Relaxed crystal structures

Y2Ge2O7 (P43212), relaxed in r2SCAN0:
{"group": "P4_32_12", "cell": {"a": 6.78, "c": 12.342}, "sites": [["Y", "8b", 0.8758, 0.3531, 0.865], ["Ge", "8b", 0.9009, 0.1524, 0.3805], ["O", "4a", 0.3067, 0.3067, 0], ["O", "8b", 0.0764, 0.9687, 0.3769], ["O", "8b", 0.062, 0.3376, 0.4284], ["O", "8b", 0.6856, 0.1424, 0.4547]]}

Mg2GeO4 (P4122), no spin, relaxed in r2SCAN:
{"group": "P4_122", "cell": {"a": 5.915, "c": 8.242}, "sites": [["Mg", "4c", 0.2496, 0.2496, 0.375], ["Mg", "4a", 0, 0.2502, 0], ["Ge", "4b", 0.5, 0.2468, 0], ["O", "8d", 0.9661, 0.7314, 0.2486], ["O", "8d", 0.5176, 0.2687, 0.2312]]}

Mg2GeO4 (Fd-3m), no spin, relaxed in r2SCAN:
{"group": "Fd-3m", "origin": 2, "cell": {"a": 8.248}, "sites": [["Ge", "8a", 0.125, 0.125, 0.125], ["Mg", "16d", 0.5, 0.5, 0.5], ["O", "32e", 0.2497, 0.2497, 0.2497]]}

Sr3Al3Ge2SbO14 (P321), relaxed in r2SCAN:
{"group": "P321", "cell": {"a": 8.311, "c": 5.051}, "sites": [["Sr", "3e", 0.4259, 0, 0], ["Al", "3f", 0.7512, 0, 0.5], ["Ge", "2d", "1/3", "2/3", 0.4771], ["Sb", "1a", 0, 0, 0], ["O", "2d", "1/3", "2/3", 0.8167], ["O", "6g", 0.0968, 0.2195, 0.7633], ["O", "6g", 0.1586, 0.6998, 0.334]]}
